Relaxed structures from a DFT study of C on Si's site near the interface of SiO2 on the polar faces of 4H-SiC

They can include metastable forms and reference structures, such as a clean host or a free molecule. Learned potentials proposed many of the starting structures, and made any amorphous part.

A periodic cell (C183H16O126Si239), relaxed in HSE06:
564
Lattice="10.6704 11.089 0 -11.524 11.089 0 -0.8096 0.6209 25.9901" pbc="T T T"
C 4.084 4.665 0.524
C 3.611 15.725 0.513
C 2.734 18.715 0.641
C 0.976 5.301 0.737
C -4.945 6.86 0.711
C 3.202 7.619 0.656
C -2.822 9.035 0.709
C -3.567 12.143 0.748
C 7.543 12.097 0.737
C -6.591 12.725 0.661
C 4.501 12.721 0.66
C 1.887 2.381 0.775
C -1.085 3.043 0.805
C -1.912 6.065 0.809
C 6.37 6.911 0.79
C 0.193 8.296 0.811
C 8.23 8.815 0.79
C -5.795 9.817 0.793
C 5.302 9.816 0.797
C -8.783 10.561 0.776
C 2.313 10.565 0.77
C -0.682 11.228 0.78
C 10.401 11.176 0.795
C 1.446 13.485 0.773
C -1.539 14.192 0.816
C -4.496 14.98 0.802
C 6.601 14.965 0.786
C 0.47 16.417 0.75
C -0.243 19.382 0.826
C -2.503 17.322 0.929
Si 2.759 5.857 1.19
Si -7.889 13.997 1.248
Si 3.192 13.989 1.244
Si 2.291 16.949 1.182
Si -6.226 8.084 1.341
Si -4.065 10.33 1.282
Si 7.039 10.265 1.287
Si 5.3 16.213 1.299
Si -5.744 16.251 1.318
Si 0.606 3.579 1.399
Si -2.364 4.316 1.397
Si -0.225 6.588 1.442
Si -3.244 7.322 1.351
Si 4.935 8.08 1.351
Si 1.91 8.82 1.358
Si -1.113 9.512 1.38
Si -7.066 11.045 1.374
Si 4.032 11.042 1.372
Si -10.073 11.743 1.398
Si 1.027 11.761 1.392
Si 6.171 13.243 1.357
Si -4.932 13.268 1.369
Si 0.16 14.683 1.402
Si -2.827 15.468 1.432
C -3.663 18.409 1.377
Si 1.465 19.909 1.359
Si -1.572 20.544 1.4
Si 9.201 12.443 1.513
Si -1.904 12.482 1.514
Si -0.716 17.713 1.478
C -3.653 18.409 3.033
C 2.749 5.843 3.136
C 2.316 16.933 3.131
C -3.223 7.32 3.234
C -6.222 8.072 3.223
C 4.878 8.072 3.224
C 1.906 8.807 3.242
C -4.065 10.315 3.198
C 7.034 10.311 3.194
C 4.032 11.037 3.248
C -4.933 13.242 3.25
C 6.166 13.237 3.241
C -7.904 13.989 3.172
C 3.19 13.988 3.169
C -5.799 16.201 3.206
C 5.297 16.199 3.199
C 1.477 19.895 3.243
C 0.617 3.609 3.273
C -2.364 4.357 3.268
C -0.223 6.574 3.294
C -1.098 9.525 3.261
C -7.064 11.037 3.25
C -10.058 11.757 3.273
C 1.04 11.761 3.269
C -1.926 12.483 3.345
C 9.172 12.476 3.344
C 0.188 14.701 3.276
C -2.793 15.446 3.288
C -0.649 17.665 3.315
C -1.525 20.61 3.271
Si 2.34 4.127 3.828
Si 4.446 6.343 3.827
Si -4.507 8.572 3.837
Si 6.604 8.559 3.79
Si -6.216 14.478 3.85
Si 4.881 14.474 3.844
Si 1.911 15.216 3.828
Si -4.087 16.706 3.815
Si 4.017 17.43 3.825
Si 0.208 1.896 3.928
Si -0.655 4.846 3.895
Si -3.663 5.596 3.854
Si 1.496 7.074 3.856
Si -1.517 7.807 3.888
Si -7.492 9.308 3.871
Si 3.608 9.308 3.868
Si 0.618 10.029 3.884
Si 8.724 10.749 3.902
Si -2.373 10.753 3.902
Si -5.355 11.519 3.868
Si 5.743 11.515 3.862
Si -8.341 12.269 3.863
Si 2.756 12.269 3.861
Si -0.219 12.987 3.929
Si -3.231 13.724 3.902
Si 7.868 13.722 3.894
Si -1.082 15.936 3.903
Si 1.068 18.164 3.861
Si -1.966 18.89 3.852
Si 0.189 21.114 3.887
C 2.342 4.126 5.737
C -3.658 5.597 5.745
C 4.449 6.344 5.726
C 1.492 7.075 5.749
C -4.509 8.567 5.735
C 6.6 8.556 5.703
C -6.212 14.472 5.746
C 4.884 14.469 5.743
C 1.916 15.215 5.736
C -4.081 16.704 5.718
C 4.024 17.433 5.727
C -1.959 18.893 5.745
C 0.199 1.898 5.799
C -0.657 4.851 5.771
C -1.514 7.809 5.769
C -7.491 9.305 5.763
C 3.609 9.305 5.759
C 0.621 10.031 5.776
C -2.375 10.756 5.781
C 8.722 10.757 5.778
C -5.356 11.507 5.757
C 5.742 11.503 5.752
C -8.341 12.263 5.762
C 2.756 12.262 5.762
C -0.227 12.987 5.8
C -3.231 13.723 5.777
C 7.867 13.722 5.772
C -1.082 15.938 5.775
C 1.065 18.164 5.751
C 0.192 21.117 5.778
Si -5.793 16.206 6.348
Si 0.639 3.63 6.381
Si -2.372 4.362 6.371
Si 2.761 5.845 6.382
Si -0.218 6.58 6.37
Si -3.234 7.329 6.36
Si -6.214 8.067 6.37
Si 4.89 8.066 6.356
Si 1.908 8.799 6.388
Si -1.088 9.533 6.399
Si -4.083 10.278 6.396
Si 7.015 10.272 6.382
Si -7.062 11.027 6.392
Si 4.037 11.026 6.389
Si -10.044 11.757 6.404
Si 1.054 11.758 6.405
Si -1.947 12.486 6.387
Si 9.15 12.485 6.385
Si -4.941 13.227 6.38
Si 6.157 13.225 6.376
Si -7.912 13.983 6.388
Si 3.185 13.982 6.387
Si 0.213 14.718 6.382
Si -2.801 15.458 6.362
Si 5.3 16.2 6.358
Si 2.334 16.934 6.383
Si -0.65 17.67 6.36
Si -3.663 18.419 6.357
Si 1.48 19.888 6.391
Si -1.52 20.617 6.388
C -2.367 4.359 8.248
C -0.212 6.584 8.244
C -3.236 7.334 8.235
C -2.797 15.451 8.241
C -5.795 16.204 8.233
C 5.298 16.202 8.24
C -0.642 17.675 8.237
C -3.664 18.424 8.23
C 0.644 3.63 8.257
C 2.76 5.844 8.277
C -6.211 8.065 8.264
C 4.89 8.067 8.254
C -9.19 8.799 8.279
C 1.908 8.799 8.277
C -1.086 9.537 8.281
C -4.083 10.281 8.286
C 7.012 10.277 8.276
C -7.063 11.022 8.287
C 4.034 11.022 8.284
C -10.045 11.76 8.291
C 1.052 11.761 8.292
C -1.948 12.481 8.257
C 9.149 12.48 8.254
C -4.945 13.216 8.259
C 6.153 13.215 8.257
C -7.911 13.976 8.284
C 3.186 13.976 8.284
C 0.218 14.719 8.257
C 2.332 16.932 8.279
C -1.515 20.622 8.273
Si -1.057 3.106 8.846
Si -1.935 6.116 8.821
Si -1.485 14.197 8.844
Si -4.533 14.949 8.83
Si 6.564 14.947 8.832
Si -2.363 17.207 8.818
Si 1.053 5.348 8.908
Si -4.933 6.832 8.886
Si -7.908 7.567 8.915
Si 3.191 7.568 8.91
Si 0.199 8.302 8.899
Si -2.801 9.047 8.901
Si -5.789 9.785 8.92
Si 5.309 9.785 8.916
Si -8.765 10.524 8.915
Si 2.333 10.524 8.914
Si -11.762 11.265 8.902
Si -0.664 11.268 8.907
Si -3.65 12.008 8.915
Si 7.446 12.006 8.909
Si -6.642 12.742 8.939
Si 4.455 12.741 8.938
Si -9.614 13.491 8.923
Si 1.483 13.492 8.924
Si -7.488 15.699 8.911
Si 3.606 15.698 8.915
Si 0.624 16.438 8.905
Si -5.36 17.922 8.881
Si -0.23 19.391 8.896
Si -3.229 20.136 8.897
C -1.044 3.093 10.705
C -1.934 6.121 10.668
C -1.472 14.183 10.703
C -4.541 14.938 10.679
C 6.556 14.936 10.681
C -2.362 17.211 10.665
C 1.052 5.343 10.815
C -4.931 6.83 10.781
C -7.904 7.568 10.818
C 3.195 7.569 10.815
C 0.195 8.296 10.787
C -2.801 9.046 10.794
C -5.788 9.784 10.823
C 5.309 9.784 10.82
C -8.769 10.524 10.801
C 2.328 10.525 10.801
C -11.766 11.273 10.792
C -0.668 11.275 10.796
C -3.646 12.012 10.823
C 7.45 12.011 10.819
C -9.616 13.499 10.826
C 1.481 13.5 10.827
C -7.485 15.699 10.817
C 3.611 15.698 10.82
C 0.624 16.433 10.814
C -5.359 17.92 10.777
C -0.233 19.384 10.785
C -3.23 20.135 10.79
C -6.644 12.739 10.866
C 4.453 12.739 10.865
Si -2.365 4.354 11.086
Si -2.792 15.444 11.085
Si -1.511 1.425 11.448
Si -5.326 5.093 11.384
Si 2.765 5.844 11.447
Si -0.257 6.561 11.392
Si -3.215 7.299 11.383
Si -9.201 8.799 11.415
Si 1.898 8.8 11.415
Si -1.083 9.543 11.392
Si -4.077 10.28 11.437
Si 7.019 10.281 11.436
Si -10.053 11.765 11.403
Si 1.045 11.765 11.406
Si -4.919 13.254 11.446
Si 6.178 13.253 11.446
Si -5.753 16.183 11.382
Si 2.337 16.932 11.449
Si -0.685 17.651 11.39
Si -3.643 18.389 11.38
Si -1.511 20.632 11.389
Si 0.603 3.622 11.453
Si -6.196 8.06 11.461
Si 4.901 8.061 11.458
Si -7.076 10.998 11.478
Si 4.023 10.998 11.478
Si -1.937 12.516 11.45
Si -7.923 13.991 11.496
Si 3.174 13.991 11.498
Si 0.176 14.711 11.452
C -2.358 4.337 12.809
C -2.785 15.427 12.808
C -5.279 5.08 13.263
C -0.285 6.53 13.291
C -3.196 7.268 13.277
C -9.22 8.795 13.288
C 1.879 8.796 13.289
C -1.08 9.557 13.26
C -4.077 10.28 13.324
C 7.018 10.28 13.325
C -10.049 11.766 13.259
C 1.05 11.766 13.262
C -5.706 16.17 13.26
C -0.712 17.619 13.29
C -3.624 18.357 13.273
C -1.509 20.646 13.257
C -1.516 1.451 13.423
C 0.563 3.625 13.405
C 2.784 5.858 13.351
C -6.178 8.054 13.402
C 4.919 8.055 13.399
C -7.078 10.979 13.401
C 4.02 10.98 13.402
C -1.941 12.541 13.426
C -4.903 13.267 13.376
C 6.194 13.267 13.377
C 0.136 14.714 13.405
C 2.357 16.947 13.353
C -7.942 14.011 13.457
C 3.155 14.011 13.459
Si -0.904 4.791 13.838
Si -3.459 5.435 13.785
Si -1.501 7.813 13.839
Si -1.331 15.881 13.837
Si -3.886 16.525 13.782
Si -1.929 18.902 13.836
Si -2.742 2.88 13.866
Si -6.542 6.296 13.917
Si 4.555 6.298 13.914
Si 1.421 7.071 13.888
Si -10.481 10.045 13.877
Si 0.619 10.046 13.881
Si -2.368 10.774 13.924
Si 8.728 10.773 13.923
Si -3.169 13.97 13.867
Si 0.993 18.159 13.889
Si 0.222 1.872 13.988
Si 2.245 4.197 14.036
Si -4.432 8.525 13.955
Si 6.664 8.525 13.953
Si -7.542 9.213 14.03
Si 3.556 9.214 14.031
Si -5.355 11.519 13.962
Si 5.742 11.521 13.967
Si -8.365 12.236 13.957
Si 2.734 12.236 13.959
Si -0.202 12.961 13.991
Si -6.176 14.504 13.953
Si 4.922 14.503 13.956
Si 1.818 15.286 14.038
C -2.378 4.405 15.125
C -2.806 15.497 15.124
H 1.261 7.141 15.336
H 0.835 18.228 15.336
O -6.305 6.157 15.545
O 4.794 6.161 15.542
O -1.556 7.941 15.468
O -10.43 10.212 15.52
O 0.673 10.213 15.525
O -1.985 19.029 15.466
O 0.419 1.653 15.649
O -4.103 8.559 15.585
O 6.993 8.558 15.583
O -7.771 8.934 15.648
O 3.328 8.938 15.65
O -2.361 10.509 15.554
O 8.736 10.508 15.553
O -5.46 11.536 15.578
O 5.634 11.55 15.584
O -8.578 12.117 15.586
O 2.526 12.116 15.589
O -6.012 14.719 15.583
O 5.086 14.716 15.586
O 1.989 4.488 15.652
O 0.002 12.743 15.651
O 1.562 15.575 15.655
Si -2.607 8.999 16.119
Si -3.035 20.086 16.118
H -2.395 4.444 16.21
Si -10.002 11.63 16.212
Si 1.105 11.63 16.219
H -2.823 15.537 16.209
Si -6.341 16.003 16.51
Si 4.755 15.999 16.514
H -0.719 1.751 17.107
Si 2.398 5.138 17.087
O 2.442 6.753 17.083
Si -8.022 8.243 17.109
Si 3.074 8.248 17.111
Si -5.308 11.84 17.142
H -1.131 12.854 17.084
Si 1.971 16.221 17.092
O 2.017 17.836 17.087
Si 5.781 11.841 17.153
O -4.078 12.866 17.326
O 7.007 12.867 17.35
O -7.648 15.66 17.394
O 3.449 15.653 17.398
O -4.832 5.275 17.65
O -5.258 16.365 17.646
O -2.343 8.94 17.686
O -6.642 12.551 17.739
O -2.769 20.023 17.684
O -6.566 8.19 17.797
O 4.526 8.192 17.804
O -9.884 11.487 17.812
O 1.231 11.491 17.82
O 4.446 12.54 17.766
O -5.035 10.408 17.859
O 6.062 10.404 17.856
O -1.51 12.637 17.944
O -1.098 1.532 17.966
O -9.022 9.093 18.057
O 2.078 9.096 18.064
O 1.508 4.596 18.324
O 1.079 15.677 18.327
Si -2.92 13.243 18.387
Si 8.168 13.243 18.408
O -2.383 3.775 18.523
O -2.815 14.865 18.521
Si -5.522 9.073 18.639
Si 5.577 9.072 18.642
O -2.154 6.475 18.709
O -2.575 17.566 18.725
Si -2.704 7.985 18.933
Si -9.625 10.316 18.931
Si 1.491 10.322 18.945
Si -3.135 19.074 18.934
O -4.314 8.081 19.046
O -4.746 19.158 19.035
Si -6.979 13.307 19.136
Si -5.225 5.036 19.245
Si 4.119 13.306 19.162
Si -5.657 16.128 19.239
O -8.54 13.696 19.268
O 2.562 13.709 19.306
O -6.052 14.576 19.407
O 5.054 14.573 19.414
Si -2.406 5.073 19.492
Si -2.839 16.158 19.496
Si 1.886 3.718 19.647
H -6.276 5.933 19.715
O 0.085 10.029 19.675
Si 1.445 14.81 19.661
H -6.707 17.027 19.707
O -0.357 21.103 19.66
O -3.351 12.537 19.778
O 7.737 12.557 19.81
O -6.234 9.561 19.989
O 4.885 9.566 20
O -3.884 5.232 20.131
O -8.588 10.659 20.148
O -4.319 16.319 20.13
O 0.53 3.021 20.188
O 2.533 10.653 20.164
O 0.089 14.1 20.189
O -2.028 8.583 20.257
O -6.571 12.256 20.281
O 4.532 12.263 20.315
O -2.483 19.693 20.26
O -1.318 4.856 20.659
Si -7.044 10.769 20.665
Si 4.079 10.767 20.692
O -1.761 15.928 20.669
Si -0.995 9.681 20.824
Si -1.434 20.78 20.819
O 2.447 4.659 20.871
O 1.969 15.77 20.887
Si -0.507 3.607 21.299
O -1.857 10.959 21.314
O 9.256 10.983 21.32
Si -2.857 12.235 21.278
Si 8.254 12.257 21.305
Si -0.955 14.672 21.301
O -1.542 2.465 21.749
O -1.99 13.528 21.741
O 1.075 6.7 21.764
O 0.539 17.76 21.817
O -0.229 9.008 22.085
O -0.678 20.108 22.082
Si 1.678 5.249 22.176
O -6.592 10.685 22.218
O 4.554 10.668 22.241
O -4.184 12.013 22.201
Si 1.187 16.325 22.202
O 6.948 12.013 22.253
O 0.433 4.224 22.489
O -0.032 15.273 22.508
Si 0.221 7.631 22.776
Si -0.287 18.733 22.809
Si -5.486 11.531 23.062
Si 5.654 11.501 23.114
O -1.098 6.785 23.231
O -1.647 17.967 23.298
O 2.568 5.509 23.504
O 2.086 16.575 23.525
O -6.308 12.669 23.833
O 4.811 12.632 23.876
O -2.247 4.449 24.129
O 1.186 7.904 24.055
O 0.698 19.014 24.07
O 3.696 14.784 24.242
O -2.788 15.63 24.178
O -4.831 19.318 24.227
O -1.342 2.008 24.348
O -6.035 5.997 24.325
O -7.176 8.185 24.288
O -4.429 8.259 24.307
O -4.949 10.66 24.3
O -7.407 14.798 24.258
O 3.984 8.187 24.379
O -8.723 10.118 24.353
O 2.371 10.107 24.357
O -2.404 10.428 24.359
O 6.196 10.631 24.358
O -11.105 11.24 24.367
O -0.012 11.292 24.354
O -8.9 12.673 24.389
O 2.208 12.665 24.378
O -1.78 13.185 24.358
O -6.422 17.086 24.376
O -2.813 21.424 24.441
Si -1.492 5.868 24.494
Si -7.83 16.278 24.63
Si 3.243 16.257 24.618
Si -2.053 17.057 24.564
Si -5.789 7.519 24.835
Si -8.67 8.565 24.783
Si 2.466 8.558 24.802
Si -3.79 9.694 24.847
Si -7.446 13.297 24.765
Si 3.658 13.287 24.767
Si 5.39 7.511 24.884
Si 7.319 9.598 24.893
Si -9.603 11.324 24.925
Si 1.493 11.324 24.918
Si 9.626 11.61 24.932
Si -1.478 11.68 24.907
Si -2.295 3.109 25.073
Si -2.76 14.263 25.086
O -0.087 5.66 25.317
O -0.623 16.821 25.335
O -2.537 6.755 25.367
O 7.024 13.22 25.36
O -4.09 13.253 25.365
O -3.081 17.942 25.482
H 0.995 3.01 25.671
H -0.636 8.874 25.707
H -6.636 10.449 25.691
H 4.471 10.439 25.696
H 0.556 14.111 25.669
H -5.268 15.6 25.699
H 5.823 15.577 25.682
H -1.083 19.947 25.723
